Relaxed surfaces of Ti2AlSb3 (P-4m2)

Miller indices refer to the conventional cell with roughly a = 3.9 Å, c = 8.3 Å. A slab's termination, or an adsorbate's site, needn't be the most stable one. Unless it was free, the lattice is the bulk crystal's, which may come from another functional.

A (110) slab with Cl added as an adsorbate (8 Al, 1 Cl, 24 Sb and 16 Ti atoms), relaxed in RPBE with the first 26 atoms held:
49
Lattice="8.4238 0 0 0 10.9634 0 0 0 25.6634" pbc="T T F"
Sb 0.051 8.259 6.003
Al 7.57 10.846 6.279
Sb 5.552 4.275 7.242
Sb 2.749 1.289 7.252
Sb 3.096 6.785 7.387
Sb 5.159 9.656 7.483
Ti 6.291 7.016 7.586
Ti 2.11 9.499 7.627
Ti 5.869 1.521 7.705
Al 8.406 2.661 7.844
Ti 2.67 3.998 7.752
Sb 0.11 5.409 8.57
Al 0.006 8.206 8.857
Sb 8.381 0.043 8.986
Ti 6.233 4.122 10.142
Ti 2.212 6.862 10.15
Ti 2.181 1.356 10.223
Sb 5.301 6.851 10.191
Sb 3.131 9.6 10.245
Ti 6.225 9.598 10.197
Sb 5.198 1.374 10.353
Sb 3.195 4.104 10.365
Al 0.017 5.49 11.384
Sb 8.408 2.743 11.455
Sb 0.016 8.225 11.708
Al 8.407 0.009 11.779
Sb 3.228 6.857 12.8
Sb 5.267 4.121 12.883
Ti 6.222 6.85 12.948
Sb 5.199 9.595 12.873
Sb 3.128 1.361 13.02
Ti 6.21 1.385 12.972
Ti 2.174 4.13 12.956
Ti 2.168 9.611 13.011
Al 8.405 2.751 14.3
Sb 0.023 5.513 14.251
Sb 8.3 0.011 14.557
Al 8.417 8.234 14.705
Ti 2.476 6.975 15.416
Ti 6.277 3.996 15.537
Sb 5.066 1.33 15.578
Ti 2.067 1.495 15.625
Sb 3.337 4.136 15.585
Ti 5.935 9.434 15.675
Sb 5.411 6.683 15.768
Sb 2.822 9.688 15.879
Al 1.007 5.116 16.916
Sb 8.258 2.677 17.166
Cl 6.607 9.649 17.815

A (110) slab with Cl added as an adsorbate (8 Al, 1 Cl, 24 Sb and 16 Ti atoms), relaxed in RPBE with the first 26 atoms held:
49
Lattice="8.4238 0 0 0 10.9634 0 0 0 25.6634" pbc="T T F"
Sb 0.051 8.259 6.003
Al 7.57 10.846 6.279
Sb 5.552 4.275 7.242
Sb 2.749 1.289 7.252
Sb 3.096 6.785 7.387
Sb 5.159 9.656 7.483
Ti 6.291 7.016 7.586
Ti 2.11 9.499 7.627
Ti 5.869 1.521 7.705
Al 8.406 2.661 7.844
Ti 2.67 3.998 7.752
Sb 0.11 5.409 8.57
Al 0.006 8.206 8.857
Sb 8.381 0.043 8.986
Ti 6.233 4.122 10.142
Ti 2.212 6.862 10.15
Ti 2.181 1.356 10.223
Sb 5.301 6.851 10.191
Sb 3.131 9.6 10.245
Ti 6.225 9.598 10.197
Sb 5.198 1.374 10.353
Sb 3.195 4.104 10.365
Al 0.017 5.49 11.384
Sb 8.408 2.743 11.455
Sb 0.016 8.225 11.708
Al 8.407 0.009 11.779
Sb 3.213 6.855 12.818
Sb 5.215 9.591 12.773
Ti 2.186 4.103 12.947
Sb 5.317 4.122 12.893
Ti 6.236 6.832 12.945
Sb 3.12 1.371 12.971
Ti 6.208 1.399 13.012
Ti 2.186 9.598 13.04
Al 8.411 2.73 14.296
Sb 0.07 5.502 14.306
Al 8.383 8.226 14.608
Sb 8.292 10.951 14.612
Ti 5.773 9.452 15.365
Ti 6.299 3.999 15.543
Ti 2.474 7.036 15.501
Ti 2.116 1.53 15.57
Sb 3.365 4.186 15.598
Sb 5.216 1.263 15.742
Sb 5.595 6.757 15.869
Sb 2.92 9.788 15.881
Al 1.056 4.835 16.864
Sb 8.229 2.559 17.235
Cl 1.426 6.823 17.889

A (110) slab (8 Al, 24 Sb and 16 Ti atoms), relaxed in RPBE with the first 26 atoms held:
48
Lattice="8.4238 0 0 0 10.9634 0 0 0 25.6634" pbc="T T F"
Sb 0.051 8.259 6.003
Al 7.57 10.846 6.279
Sb 5.552 4.275 7.242
Sb 2.749 1.289 7.252
Sb 3.096 6.785 7.387
Sb 5.159 9.656 7.483
Ti 6.291 7.016 7.586
Ti 2.11 9.499 7.627
Ti 5.869 1.521 7.705
Al 8.406 2.661 7.844
Ti 2.67 3.998 7.752
Sb 0.11 5.409 8.57
Al 0.006 8.206 8.857
Sb 8.381 0.043 8.986
Ti 6.233 4.122 10.142
Ti 2.212 6.862 10.15
Ti 2.181 1.356 10.223
Sb 5.301 6.851 10.191
Sb 3.131 9.6 10.245
Ti 6.225 9.598 10.197
Sb 5.198 1.374 10.353
Sb 3.195 4.104 10.365
Al 0.017 5.49 11.384
Sb 8.408 2.743 11.455
Sb 0.016 8.225 11.708
Al 8.407 0.009 11.779
Sb 3.225 6.855 12.817
Sb 5.23 9.584 12.802
Sb 5.289 4.119 12.92
Ti 6.242 6.836 12.938
Sb 3.124 1.369 12.979
Ti 6.211 1.384 13.015
Ti 2.197 4.118 12.963
Ti 2.189 9.604 13.017
Sb 0.047 5.532 14.182
Al 8.419 2.726 14.311
Sb 8.314 10.884 14.588
Al 8.416 8.133 15.383
Ti 5.75 9.476 15.415
Ti 6.314 4.013 15.537
Ti 2.518 6.993 15.462
Ti 2.128 1.528 15.585
Sb 3.263 4.176 15.674
Sb 5.314 1.302 15.769
Sb 5.668 6.765 15.909
Sb 2.863 9.746 15.913
Al 0.844 5.335 16.896
Sb 8.359 2.758 17.168
